Relaxed point defects in Dy3TaO7 (C2221)

Each is one defect in a periodic cell, named by the atoms that it adds and removes. Nearby atoms may have rearranged, and its site needn't be the most stable one. Unless it was free, the lattice is the bulk crystal's, which may come from another functional.

O in place of one Ta atom (Dy18O43Ta5, charge -4, atomic moments summing to 0.9 μB), loosely relaxed in r2SCAN:
66
Lattice="3.7556 -5.2372 -7.4141 3.7556 5.2372 -7.4141 7.5111 0 7.4141" pbc="T T T"
Dy 7.229 0.015 -11.093
O 11.267 -0.703 -9.287
O 7.48 1.424 -9.263
Dy 5.762 2.894 -9.267
O 7.525 -1.388 -9.244
Dy 5.481 -2.468 -9.127
O 5.072 1.324 -7.811
O 9.728 1.358 -7.597
O 5.665 -3.815 -7.525
Ta 11.25 0.025 -7.475
Ta 3.743 0.027 -7.352
Dy 7.738 0.012 -7.42
O 5.624 3.861 -7.316
O 9.664 -1.175 -7.222
O 5.16 -1.228 -7.067
Dy 9.237 -2.854 -5.684
Dy 5.492 2.516 -5.687
Dy 5.772 -2.859 -5.58
O 7.502 -1.468 -5.602
O 11.254 0.72 -5.566
O 3.706 -3.873 -5.481
O 3.743 0.775 -5.549
O 7.486 1.304 -5.548
Dy 9.533 2.408 -5.422
O 3.717 3.798 -5.439
O 2.335 -1.282 -4.062
O 6.178 3.879 -4.058
O 9.844 -1.26 -4.033
O 5.277 -1.284 -3.945
O 12.773 -1.27 -3.893
O 9.031 3.988 -3.932
Dy 7.186 -0.055 -3.776
Ta 11.267 0.008 -3.693
Ta 3.727 -0.018 -3.553
O 9.027 -3.921 -3.507
O 5.264 1.275 -3.468
O 12.816 1.294 -3.523
O 6.087 -3.915 -3.38
O 2.405 1.385 -3.353
O 10.05 1.468 -3.368
O 7.626 1.48 -2.107
O 11.214 -3.737 -1.95
Dy 9.496 -2.382 -1.92
O 7.484 -1.333 -1.894
O 3.741 -0.82 -1.879
Dy 5.806 2.764 -1.884
O 11.225 3.931 -1.918
Dy 5.417 -2.393 -1.814
O 11.227 -0.707 -1.846
Dy 9.261 2.883 -1.804
O 8.837 -3.852 -0.334
O 9.675 1.325 -0.19
O 5.782 1.414 -0.206
Dy 7.584 0.191 -0.093
Dy 0.3 0.04 0.001
O 9.777 -1.307 0.201
O 5.516 -1.107 0.176
O 4.354 -1.807 0.419
O 8.79 3.888 0.352
Dy 9.241 -2.782 1.804
O 3.76 0.852 1.831
O 7.486 -1.476 1.88
O 7.564 1.378 1.953
Dy 9.539 2.42 1.954
Ta 3.713 0.069 3.517
Dy 7.23 0.031 3.704

Dy in place of one O atom (Dy19O41Ta6, charge +1), loosely relaxed in r2SCAN:
66
Lattice="3.7556 -5.2372 -7.4141 3.7556 5.2372 -7.4141 7.5111 0 7.4141" pbc="T T T"
Dy 7.777 -0.038 -11.087
Dy 5.86 -2.772 -9.398
O 11.049 -0.539 -9.371
O 7.688 -1.415 -9.259
O 7.482 1.363 -9.327
Dy 5.803 2.812 -9.325
O 9.756 1.204 -7.565
O 5.361 1.311 -7.557
O 5.84 -3.925 -7.513
O 5.474 -1.319 -7.466
Ta 11.3 -0.03 -7.549
Dy 7.432 0.052 -7.475
Ta 4.055 -0.083 -7.433
O 5.906 4.013 -7.293
O 10.155 -1.522 -7.095
Dy 9.201 -2.772 -5.55
O 7.544 -1.382 -5.62
O 11.46 0.394 -5.564
O 7.47 1.44 -5.637
Dy 5.47 2.514 -5.62
Dy 9.446 2.464 -5.63
O 3.765 -3.911 -5.513
Dy 5.704 -2.696 -5.547
O 3.664 3.848 -5.537
O 8.908 4.006 -4.056
O 2.581 1.421 -3.976
O 5.983 3.962 -4.017
O 9.845 -1.41 -3.884
O 2.52 -1.335 -3.932
O 5.494 -1.246 -3.784
Dy 7.487 0.041 -3.785
Ta 11.148 0.039 -3.664
O 9.594 1.289 -3.72
O 5.926 -3.934 -3.587
O 5.459 1.328 -3.605
O 12.663 -1.221 -3.539
O 8.857 -3.909 -3.361
Ta 4.006 0.048 -3.439
O 12.436 1.479 -3.417
O 11.309 -3.754 -1.948
Dy 5.572 -2.576 -1.861
Dy 5.889 2.803 -1.864
O 11.246 3.831 -1.9
Dy 9.535 -2.345 -1.754
O 7.517 -1.394 -1.754
O 3.89 -1.108 -1.824
O 10.622 -0.028 -1.736
O 7.612 1.409 -1.73
Dy 9.582 2.292 -1.623
Ta 3.634 0.105 -0.258
O 5.224 1.333 -0.256
O 8.972 -3.896 -0.23
Dy 6.975 -0.023 -0.081
O 9.127 3.967 -0.071
Dy 0.102 -0.008 -0.021
O 5.181 -1.251 0.244
O 10.17 -1.473 0.403
O 10.046 1.385 0.372
O 7.621 -1.489 1.78
O 3.736 0.813 1.765
Dy 9.27 -3.08 1.896
Dy 9.344 -0.039 1.914
Dy 9.215 3.006 1.898
O 7.477 1.281 1.964
Ta 3.687 0.025 3.542
Dy 6.936 0.025 3.919

Dy in place of one O atom (Dy19O41Ta6, charge +3), loosely relaxed in r2SCAN:
66
Lattice="3.7556 -5.2372 -7.4141 3.7556 5.2372 -7.4141 7.5111 0 7.4141" pbc="T T T"
Dy 7.788 0.018 -11.101
Dy 5.564 -2.456 -9.374
Dy 5.779 2.828 -9.364
O 7.554 -1.386 -9.348
O 11.236 -0.705 -9.302
O 7.49 1.445 -9.287
O 5.987 -3.929 -7.693
O 9.784 1.328 -7.645
Ta 11.214 0.015 -7.457
O 5.291 1.369 -7.532
Ta 4.034 -0.034 -7.417
Dy 7.577 -0.021 -7.429
O 5.511 -1.276 -7.339
O 9.734 -1.301 -7.222
O 5.98 3.993 -7.24
O 3.85 -3.937 -5.565
Dy 5.755 -2.704 -5.588
Dy 9.242 -2.71 -5.557
O 7.533 -1.428 -5.574
O 7.581 1.376 -5.568
Dy 5.64 2.521 -5.594
O 3.808 3.817 -5.584
O 11.216 0.577 -5.545
Dy 9.545 2.43 -5.543
O 2.579 -1.492 -4.051
O 6.022 4.002 -3.967
O 5.486 -1.26 -3.863
O 9.687 -1.296 -3.881
O 12.645 -1.288 -3.883
O 8.979 3.987 -3.947
O 2.422 1.217 -3.781
Ta 7.484 -5.191 -3.724
Ta 4.037 -0.022 -3.706
Dy 7.653 -0.043 -3.738
Ta 11.179 0.009 -3.645
O 5.262 1.399 -3.627
O 6.003 -3.919 -3.48
O 8.911 -3.882 -3.366
O 9.717 1.307 -3.444
O 12.567 1.343 -3.406
O 11.266 -3.751 -1.872
O 3.755 -0.73 -1.875
Dy 5.78 2.862 -1.901
O 11.228 3.882 -1.858
Dy 5.497 -2.47 -1.841
O 7.492 -1.347 -1.76
O 11.199 -0.737 -1.802
O 7.49 1.454 -1.818
Dy 9.268 2.727 -1.756
Dy 9.499 -2.37 -1.692
O 5.134 1.335 -0.362
O 8.944 -3.964 -0.224
Dy 6.977 0.086 -0.164
Dy 0.231 0.017 -0.026
Ta 3.682 0.032 -0.025
O 9.943 1.204 0.09
O 8.881 3.894 0.175
O 5.171 -1.261 0.284
O 10.138 -1.503 0.416
O 7.634 -1.554 1.816
O 3.77 0.765 1.831
Dy 9.314 -3.141 1.886
Dy 9.248 -0.144 1.872
O 7.441 1.262 1.87
Dy 9.5 2.784 1.863
Dy 7.004 0.112 3.928

Dy in place of one O atom (Dy19O41Ta6, charge +5), loosely relaxed in r2SCAN:
66
Lattice="3.7556 -5.2372 -7.4141 3.7556 5.2372 -7.4141 7.5111 0 7.4141" pbc="T T T"
Dy 7.186 -0.117 -11.129
O 7.61 1.49 -9.424
Dy 5.472 -2.526 -9.289
O 7.445 -1.398 -9.26
Dy 5.77 2.78 -9.301
O 11.321 -0.696 -9.249
Dy 7.948 0.133 -7.729
O 9.866 1.375 -7.741
O 5.964 -3.96 -7.601
O 5.397 0.612 -7.612
Dy 14.855 0.016 -7.456
Ta 11.304 0.034 -7.402
O 6.129 3.801 -7.259
O 9.766 -1.232 -7.221
O 7.171 -1.634 -6.009
Dy 9.176 -2.727 -5.609
O 3.649 0.625 -5.629
O 11.229 0.752 -5.555
Dy 9.589 2.532 -5.62
O 3.717 3.711 -5.576
O 3.684 -4.033 -5.502
Dy 5.873 -0.054 -5.546
O 7.588 1.289 -5.506
Dy 5.694 -3.23 -5.403
Dy 5.611 2.885 -5.382
O 4.881 -1.457 -4.201
O 12.711 -1.331 -3.962
O 9.703 -1.208 -4.017
O 2.096 -1.275 -3.857
O 9.047 3.932 -3.94
O 5.908 4.225 -3.804
Ta 3.542 -0.01 -3.687
Ta 11.282 -0.019 -3.74
Ta 7.646 -5.167 -3.628
O 5.256 1.197 -3.645
O 9.151 -3.944 -3.546
O 2.225 1.357 -3.507
O 6.513 -3.621 -3.387
Dy 8.006 0.245 -3.375
O 12.749 1.25 -3.45
O 9.906 1.345 -3.306
O 11.259 -3.847 -1.872
Dy 9.516 -2.515 -1.886
Dy 5.567 -2.323 -1.912
O 11.236 -0.813 -1.882
O 3.779 -0.68 -1.9
Dy 5.706 2.8 -1.891
O 7.612 -1.235 -1.78
O 7.491 1.592 -1.811
Dy 9.266 2.924 -1.824
O 11.287 3.815 -1.795
O 9.587 1.214 -0.267
O 5.159 1.333 -0.264
O 9.011 -3.91 -0.225
Ta 11.022 0.055 -0.128
Ta 3.709 0.009 -0.03
Dy 7.17 0.11 0.027
O 5.245 -1.257 0.203
O 9 3.972 0.26
O 10.51 -1.633 0.398
O 7.588 -1.405 1.711
O 7.396 1.438 1.842
Dy 9.442 2.412 1.823
Dy 9.29 -2.799 1.893
O 3.728 0.51 1.86
Dy 7.446 -0.002 3.672

Dy in place of one O atom (Dy19O41Ta6, charge -1), loosely relaxed in r2SCAN:
66
Lattice="3.7556 -5.2372 -7.4141 3.7556 5.2372 -7.4141 7.5111 0 7.4141" pbc="T T T"
Dy 7.7 0.071 -11.119
Dy 5.546 -2.438 -9.393
O 7.556 -1.372 -9.409
Dy 5.817 2.83 -9.387
O 11.181 -0.66 -9.303
O 7.521 1.454 -9.244
O 6.05 -3.924 -7.736
O 9.78 1.349 -7.613
O 5.161 1.46 -7.648
Dy 7.56 -0.041 -7.452
O 5.554 -1.281 -7.432
Ta 11.192 -0.007 -7.43
O 9.642 -1.275 -7.246
O 6.047 4.005 -7.244
Ta 4.043 -0.02 -6.996
O 3.816 3.882 -5.65
O 3.87 -3.912 -5.617
Dy 9.206 -2.721 -5.555
Dy 5.659 -2.497 -5.592
O 7.534 -1.397 -5.556
O 7.596 1.366 -5.595
Dy 5.6 2.424 -5.643
O 11.209 0.573 -5.53
Dy 9.548 2.399 -5.509
Ta 4.1 0.002 -4.176
O 2.621 -1.544 -4.072
O 5.959 4.031 -4
O 9.762 -1.315 -3.898
O 12.716 -1.313 -3.928
O 8.903 3.97 -3.927
Ta 7.411 -5.172 -3.778
O 5.586 -1.28 -3.76
O 2.374 1.185 -3.75
Dy 7.476 -0.004 -3.747
O 5.425 1.379 -3.62
O 5.95 -3.908 -3.482
Ta 11.235 -0.038 -3.544
O 12.76 1.242 -3.452
O 9.847 1.341 -3.389
O 8.85 -3.859 -3.348
Dy 5.775 2.877 -1.985
O 11.248 -3.755 -1.855
O 3.834 -0.742 -1.89
O 7.504 1.495 -1.871
Dy 5.504 -2.409 -1.824
O 11.256 -0.751 -1.784
O 11.227 3.887 -1.82
Dy 9.53 -2.314 -1.68
O 7.526 -1.298 -1.741
Dy 9.336 2.622 -1.627
O 5.205 1.376 -0.358
O 8.916 -3.994 -0.261
Ta 3.75 0.015 -0.154
Dy 7.075 0.192 -0.191
Dy 0.377 0.043 -0.025
O 9.675 1.136 0.069
O 8.737 3.789 0.25
O 5.288 -1.215 0.289
O 9.981 -1.503 0.41
O 3.827 0.73 1.809
Dy 9.308 -3.161 1.864
O 7.323 1.229 1.939
Dy 9.639 2.661 1.875
Dy 9.125 -0.178 1.953
O 7.591 -1.652 2.1
Dy 6.892 0.08 3.958

Dy in place of one O atom (Dy19O41Ta6, charge -3), loosely relaxed in r2SCAN:
66
Lattice="3.7556 -5.2372 -7.4141 3.7556 5.2372 -7.4141 7.5111 0 7.4141" pbc="T T T"
Dy 7.589 -0.003 -11.089
Dy 5.74 -2.657 -9.41
O 7.638 -1.424 -9.313
O 10.975 -0.431 -9.339
O 7.482 1.304 -9.273
Dy 5.688 2.677 -9.304
Ta 4.02 -0.019 -7.684
O 5.915 -3.856 -7.561
O 9.771 1.396 -7.587
O 5.37 1.333 -7.483
O 5.557 -1.222 -7.365
Dy 7.525 -0.035 -7.414
Ta 11.173 0.026 -7.434
O 9.669 -1.224 -7.154
O 5.967 4.07 -7.246
O 3.698 3.843 -5.711
O 3.788 -3.882 -5.588
Dy 5.717 -2.645 -5.566
O 7.534 1.412 -5.601
Dy 9.493 2.427 -5.56
Dy 5.534 2.556 -5.647
Dy 9.213 -2.728 -5.494
O 7.524 -1.394 -5.479
O 11.296 0.564 -5.533
O 2.538 -1.36 -3.967
O 5.901 4.033 -4.011
O 8.824 3.969 -4.005
O 9.86 -1.307 -3.867
O 2.613 1.458 -3.934
Ta 7.358 -5.165 -3.845
O 5.471 -1.211 -3.777
O 12.952 -1.086 -3.75
Dy 7.413 0.032 -3.696
O 5.473 1.416 -3.671
O 5.902 -3.858 -3.564
O 9.706 1.322 -3.59
O 12.705 1.387 -3.562
O 8.907 -3.927 -3.431
Ta 11.234 0.046 -3.368
Ta 4.04 0.107 -3.278
O 11.34 -3.942 -1.998
O 11.366 -1.262 -1.854
Dy 5.815 2.8 -1.855
O 11.195 3.81 -1.863
Dy 5.471 -2.452 -1.848
Dy 9.537 -2.48 -1.789
O 7.548 -1.431 -1.791
O 3.62 -1.253 -1.822
O 7.565 1.404 -1.771
Dy 9.533 2.351 -1.624
Ta 3.783 0.153 -0.398
O 9.007 -4.029 -0.239
Dy 6.985 -0.013 -0.138
O 5.305 1.479 -0.078
Dy 0.334 0.049 -0.049
O 8.67 3.761 0.007
O 9.939 -1.394 0.24
O 5.209 -1.236 0.276
O 10.043 1.386 0.281
Dy 9.266 -3.062 1.818
O 3.712 0.856 1.801
O 7.609 -1.457 1.911
Dy 9.453 -0.036 1.909
Dy 9.285 2.956 1.898
O 7.514 1.319 1.964
Dy 6.935 -0.073 3.839

Dy in place of one O atom (Dy19O41Ta6, charge +2, atomic moments summing to 0.7 μB), loosely relaxed in r2SCAN:
66
Lattice="3.7556 -5.2372 -7.4141 3.7556 5.2372 -7.4141 7.5111 0 7.4141" pbc="T T T"
Dy 7.788 -0.026 -11.091
Dy 5.826 -2.726 -9.403
O 11.059 -0.529 -9.36
O 7.682 -1.425 -9.273
O 7.488 1.385 -9.321
Dy 5.804 2.821 -9.34
O 5.86 -3.955 -7.565
O 9.763 1.218 -7.569
O 5.449 -1.331 -7.487
Ta 11.3 -0.016 -7.531
Dy 7.429 0.056 -7.473
O 5.355 1.305 -7.548
Ta 4.042 -0.081 -7.404
O 5.92 3.99 -7.267
O 10.161 -1.528 -7.104
O 7.538 -1.386 -5.65
Dy 5.717 -2.723 -5.581
O 11.467 0.37 -5.556
O 7.481 1.431 -5.629
Dy 5.485 2.518 -5.612
Dy 9.451 2.466 -5.616
O 3.781 -3.919 -5.536
Dy 9.206 -2.752 -5.546
O 3.664 3.842 -5.522
O 8.904 4.017 -4.054
O 2.542 -1.389 -3.976
O 5.988 3.966 -4.008
O 9.774 -1.363 -3.869
O 2.603 1.374 -3.93
O 5.512 -1.273 -3.834
Dy 7.548 0.03 -3.791
Ta 11.144 0.043 -3.656
O 9.613 1.31 -3.704
O 5.928 -3.924 -3.588
Ta 4.066 0 -3.572
O 5.462 1.319 -3.599
O 12.609 -1.27 -3.541
O 8.851 -3.892 -3.355
O 12.464 1.445 -3.411
O 11.296 -3.739 -1.938
Dy 5.55 -2.56 -1.862
O 3.85 -0.996 -1.858
Dy 5.914 2.828 -1.867
O 11.259 3.835 -1.906
O 7.494 -1.381 -1.751
Dy 9.519 -2.34 -1.742
O 10.657 -0.024 -1.718
O 7.624 1.417 -1.725
Dy 9.595 2.297 -1.606
O 5.188 1.328 -0.314
O 8.975 -3.895 -0.223
Ta 3.641 0.067 -0.161
Dy 6.963 -0.006 -0.098
O 9.138 3.972 -0.072
Dy 0.079 -0.014 -0.023
O 5.156 -1.258 0.254
O 10.155 -1.458 0.419
O 10.046 1.373 0.405
O 7.611 -1.495 1.777
O 3.746 0.806 1.77
Dy 9.283 -3.087 1.904
Dy 9.3 -0.051 1.933
Dy 9.219 3.007 1.886
O 7.464 1.286 1.971
Ta 3.688 0.03 3.579
Dy 6.92 0.041 3.929

Dy in place of one O atom (Dy19O41Ta6, charge +4, atomic moments summing to 0.6 μB), loosely relaxed in r2SCAN:
66
Lattice="3.7556 -5.2372 -7.4141 3.7556 5.2372 -7.4141 7.5111 0 7.4141" pbc="T T T"
Dy 7.214 -0.082 -11.13
O 7.597 1.478 -9.395
Dy 5.509 -2.523 -9.266
O 7.486 -1.383 -9.269
O 11.316 -0.705 -9.243
Dy 5.744 2.733 -9.213
Dy 7.981 0.133 -7.695
O 9.874 1.364 -7.741
O 6.07 -3.935 -7.629
O 5.318 0.938 -7.574
Ta 11.308 0.02 -7.394
Dy 14.805 0.015 -7.446
O 9.782 -1.247 -7.208
O 6.175 3.848 -7.233
O 7.253 -1.601 -5.914
Dy 9.221 -2.768 -5.601
Dy 5.802 -0.098 -5.608
O 3.558 0.535 -5.603
O 7.585 1.268 -5.564
Dy 9.564 2.511 -5.602
O 3.733 3.743 -5.571
O 3.677 -3.968 -5.541
Dy 5.723 -3.207 -5.46
O 11.243 0.746 -5.542
Dy 5.606 2.828 -5.448
O 4.88 -1.486 -4.187
O 12.747 -1.318 -3.965
O 9.744 -1.236 -3.987
O 9.006 3.895 -3.938
O 2.093 -1.306 -3.823
O 5.971 4.13 -3.843
Ta 3.534 -0.045 -3.682
Ta 11.308 -0.023 -3.723
O 5.256 1.175 -3.685
Ta 7.631 -5.189 -3.638
O 9.137 -3.966 -3.524
O 2.214 1.335 -3.483
O 6.41 -3.709 -3.41
Dy 7.978 0.211 -3.445
O 12.76 1.248 -3.434
O 9.903 1.316 -3.308
Dy 9.51 -2.486 -1.871
Dy 5.554 -2.334 -1.942
O 7.556 -1.268 -1.873
O 3.813 -0.688 -1.886
Dy 5.738 2.764 -1.913
O 11.265 -3.813 -1.82
O 11.336 -0.84 -1.845
O 7.525 1.542 -1.83
Dy 9.267 2.914 -1.834
O 11.278 3.846 -1.798
O 5.25 1.315 -0.259
O 9.015 -3.936 -0.232
O 9.706 1.389 -0.238
Ta 10.995 0.049 -0.14
Ta 3.785 0.014 -0.03
Dy 7.299 0.018 0.039
O 9.771 -1.353 0.185
O 5.306 -1.271 0.196
O 9.006 3.98 0.276
O 7.522 -1.418 1.831
O 7.445 1.408 1.84
Dy 9.474 2.404 1.842
Dy 9.266 -2.755 1.87
O 3.79 0.558 1.855
Dy 7.469 -0.003 3.707

Dy in place of one O atom (Dy19O41Ta6, charge -2, atomic moments summing to 0.7 μB), loosely relaxed in r2SCAN:
66
Lattice="3.7556 -5.2372 -7.4141 3.7556 5.2372 -7.4141 7.5111 0 7.4141" pbc="T T T"
Dy 7.591 -0.017 -11.102
Dy 5.723 -2.635 -9.403
O 7.639 -1.433 -9.316
O 10.975 -0.416 -9.342
O 7.484 1.304 -9.283
Dy 5.72 2.704 -9.31
Ta 4.009 -0.014 -7.68
O 5.903 -3.858 -7.551
O 9.761 1.381 -7.571
O 5.365 1.336 -7.505
O 5.547 -1.226 -7.379
Dy 7.522 -0.038 -7.421
Ta 11.179 0.023 -7.431
O 5.968 4.062 -7.251
O 9.68 -1.244 -7.164
O 3.701 3.838 -5.706
O 3.776 -3.88 -5.588
Dy 5.692 -2.622 -5.561
O 7.531 1.413 -5.602
Dy 9.49 2.431 -5.562
Dy 5.522 2.529 -5.639
Dy 9.206 -2.732 -5.512
O 7.517 -1.398 -5.489
O 11.291 0.563 -5.53
O 5.914 4.017 -4.015
O 8.827 3.971 -4.009
Ta 7.363 -5.171 -3.852
O 2.54 -1.355 -3.946
O 9.839 -1.306 -3.869
O 2.603 1.454 -3.925
O 12.943 -1.084 -3.754
O 5.486 -1.193 -3.74
Dy 7.47 0.032 -3.713
O 5.898 -3.866 -3.591
O 9.685 1.317 -3.594
O 5.474 1.395 -3.642
O 12.688 1.397 -3.548
O 8.898 -3.921 -3.435
Ta 11.226 0.05 -3.385
Ta 4.024 0.099 -3.319
O 11.328 -3.925 -1.989
Dy 5.498 -2.519 -1.854
O 11.368 -1.234 -1.857
Dy 5.835 2.824 -1.861
O 11.202 3.813 -1.862
Dy 9.532 -2.474 -1.79
O 7.531 -1.419 -1.77
O 3.704 -1.224 -1.811
O 7.566 1.392 -1.756
Dy 9.537 2.351 -1.625
Ta 3.737 0.15 -0.347
O 8.998 -4.018 -0.235
Dy 7.028 -0.013 -0.088
O 5.311 1.429 -0.125
Dy 0.306 0.047 -0.047
O 8.686 3.769 0.001
O 5.231 -1.213 0.234
O 9.945 -1.376 0.253
O 10.043 1.371 0.289
Dy 9.258 -3.064 1.827
O 3.718 0.847 1.784
O 7.608 -1.449 1.91
Dy 9.446 -0.035 1.926
Dy 9.283 2.957 1.897
O 7.513 1.315 1.954
Dy 6.928 -0.064 3.852

Dy in place of one Ta atom (Dy19O42Ta5, charge -2), relaxed in r2SCAN:
66
Lattice="3.7556 -5.2372 -7.4141 3.7556 5.2372 -7.4141 7.5111 0 7.4141" pbc="T T T"
Dy 7.294 0 -11.107
O 7.542 -1.402 -9.256
O 11.271 -0.735 -9.271
Dy 5.749 2.79 -9.322
Dy 5.475 -2.427 -9.162
O 7.476 1.416 -9.214
O 5.025 1.334 -7.78
O 5.842 -3.871 -7.552
O 9.726 1.247 -7.628
Dy 7.797 -0.008 -7.422
Ta 11.287 -0.007 -7.428
O 5.831 3.863 -7.276
O 9.73 -1.263 -7.211
O 5.057 -1.314 -7.066
Dy 5.469 2.417 -5.661
Dy 9.272 -2.777 -5.597
O 7.507 -1.43 -5.609
O 11.262 0.725 -5.569
O 7.526 1.386 -5.601
O 7.533 -4.321 -5.459
O 3.737 -3.901 -5.547
Dy 5.75 -2.802 -5.53
O 3.735 0.724 -5.547
Dy 9.563 2.467 -5.546
O 3.74 3.768 -5.5
O 2.428 -1.366 -4.097
O 6.227 3.845 -4.095
O 9.862 -1.267 -4.013
O 5.343 -1.278 -3.934
O 12.796 -1.304 -3.878
O 9.028 3.974 -3.94
Dy 7.252 -0.01 -3.756
Ta 7.473 -5.214 -3.742
Ta 3.746 -0.046 -3.673
Ta 11.28 0.014 -3.702
O 5.283 1.27 -3.498
O 12.862 1.259 -3.549
O 5.988 -4.012 -3.391
O 9.023 -3.94 -3.432
O 10.057 1.437 -3.354
O 2.427 1.317 -3.314
O 7.577 1.451 -2.01
O 11.246 -3.756 -1.861
Dy 9.504 -2.379 -1.895
O 7.503 -1.359 -1.936
O 3.767 -0.922 -1.943
O 11.251 -0.716 -1.853
Dy 5.817 2.758 -1.885
O 11.248 3.906 -1.864
Dy 5.506 -2.461 -1.822
Dy 9.268 2.798 -1.784
O 8.848 -3.882 -0.336
O 9.682 1.313 -0.158
O 5.549 1.353 -0.194
Dy 0.289 0 0.006
Dy 3.81 -0.007 0.005
Dy 7.42 -0.014 0.01
Ta 11.193 0.008 0.017
O 5.535 -1.365 0.187
O 9.688 -1.3 0.17
O 8.856 3.882 0.353
Dy 9.261 -2.806 1.779
Dy 9.513 2.393 1.938
O 7.548 -1.451 1.964
O 7.512 1.365 1.951
Dy 7.212 0.017 3.744

Ta in place of one O atom (Dy18O41Ta7, charge +1), loosely relaxed in r2SCAN:
66
Lattice="3.7556 -5.2372 -7.4141 3.7556 5.2372 -7.4141 7.5111 0 7.4141" pbc="T T T"
Dy 7.449 0.018 -11.062
Dy 5.775 2.796 -9.375
Dy 5.509 -2.435 -9.254
O 7.553 -1.393 -9.262
O 11.221 -0.727 -9.286
O 7.488 1.426 -9.22
O 6.086 -3.935 -7.679
O 4.985 1.519 -7.692
O 9.684 1.294 -7.595
Ta 11.2 0.037 -7.455
Dy 7.742 -0.049 -7.38
Ta 3.879 0.002 -7.261
O 5.327 -1.28 -7.156
O 9.725 -1.308 -7.219
O 6.068 3.97 -7.21
O 3.825 -3.92 -5.609
Dy 9.28 -2.807 -5.579
O 7.562 1.382 -5.56
Dy 5.534 2.448 -5.626
O 3.789 3.804 -5.581
Dy 5.807 -2.798 -5.545
O 7.576 -1.46 -5.508
O 11.264 0.618 -5.546
Dy 9.572 2.459 -5.483
O 2.479 -1.506 -4.148
O 10.066 -1.415 -4.03
O 5.352 -1.293 -3.95
O 6.073 3.947 -4.007
Ta 3.851 0.012 -3.924
O 9.014 3.95 -3.872
O 12.922 -1.214 -3.766
Ta 7.47 -5.232 -3.741
Dy 7.256 0.017 -3.749
Ta 11.279 0.012 -3.592
O 2.163 1.16 -3.633
O 5.294 1.353 -3.571
O 8.972 -3.902 -3.458
O 12.845 1.268 -3.526
O 6.048 -3.928 -3.442
O 9.951 1.364 -3.353
Dy 5.479 -2.455 -1.852
O 7.468 -1.333 -1.909
O 3.781 -0.732 -1.9
O 7.537 1.463 -1.884
Dy 5.78 2.828 -1.936
Dy 9.497 -2.35 -1.839
O 11.249 -0.729 -1.791
O 11.283 3.892 -1.85
O 11.233 -3.752 -1.744
Dy 9.282 2.778 -1.742
O 8.719 -3.818 -0.364
O 5.274 1.299 -0.299
Ta 3.797 -0.012 -0.101
Dy 7.26 0.051 -0.144
Dy 0.344 -0.043 0.005
O 9.686 1.2 0.118
O 8.955 4.023 0.193
O 9.75 -1.395 0.278
O 5.29 -1.279 0.267
Dy 9.274 -3.082 1.768
O 3.796 0.698 1.825
Ta 9.368 -0.092 1.881
O 7.568 1.293 1.859
Dy 9.415 2.811 1.899
O 7.636 -1.46 1.982
Dy 7.144 0.101 3.896

Ta in place of one O atom (Dy18O41Ta7, charge +3), loosely relaxed in r2SCAN:
66
Lattice="3.7556 -5.2372 -7.4141 3.7556 5.2372 -7.4141 7.5111 0 7.4141" pbc="T T T"
Ta 11.197 0.007 -11.162
Dy 7.605 -0.059 -11.063
Dy 5.775 2.845 -9.372
O 11.243 -0.743 -9.298
Dy 5.509 -2.328 -9.191
O 7.577 -1.403 -9.223
O 7.462 1.419 -9.228
O 6.052 -3.918 -7.69
O 4.933 1.572 -7.679
O 9.737 1.288 -7.619
Ta 11.25 0.042 -7.466
Dy 7.748 -0.054 -7.38
O 5.439 -1.261 -7.191
O 9.801 -1.326 -7.184
O 6.004 3.992 -7.237
Ta 4.012 0.041 -7.107
O 3.845 -3.952 -5.581
Dy 5.838 -2.842 -5.578
Dy 9.261 -2.791 -5.567
O 7.58 1.412 -5.591
Dy 5.576 2.486 -5.621
O 3.749 3.746 -5.574
O 7.608 -1.446 -5.47
O 11.321 0.526 -5.548
Dy 9.553 2.425 -5.533
O 2.438 -1.391 -4.163
Ta 4.034 0.004 -4.057
O 10.221 -1.553 -4.011
O 5.355 -1.359 -3.968
O 2.299 1.139 -4.04
O 5.983 3.974 -3.957
O 9.009 3.937 -3.897
Dy 7.392 0.063 -3.752
O 12.98 -1.13 -3.702
O 6.023 -3.943 -3.459
Ta 11.266 0.011 -3.541
O 9.728 1.203 -3.458
O 5.32 1.347 -3.546
O 12.65 1.401 -3.482
O 8.894 -3.89 -3.384
Dy 5.459 -2.48 -1.866
O 7.47 -1.32 -1.899
O 3.78 -0.706 -1.941
Dy 5.786 2.845 -1.892
O 11.25 3.898 -1.897
O 11.261 -3.729 -1.796
Dy 9.511 -2.319 -1.786
O 7.531 1.471 -1.822
Dy 9.275 2.771 -1.826
O 11.232 -0.671 -1.727
O 8.796 -3.797 -0.304
O 5.205 1.321 -0.302
Dy 7.033 0.054 -0.222
Ta 3.718 -0.007 -0.15
Dy 0.228 -0.092 0.014
O 9.068 4.04 0.097
O 5.226 -1.292 0.243
O 9.921 -1.367 0.437
O 9.723 1.131 0.365
Dy 9.322 -3.141 1.831
O 7.673 -1.459 1.837
O 3.785 0.677 1.822
Ta 9.193 -0.146 1.869
O 7.538 1.163 1.88
Dy 9.303 2.908 1.92
Dy 7.003 0.156 3.984
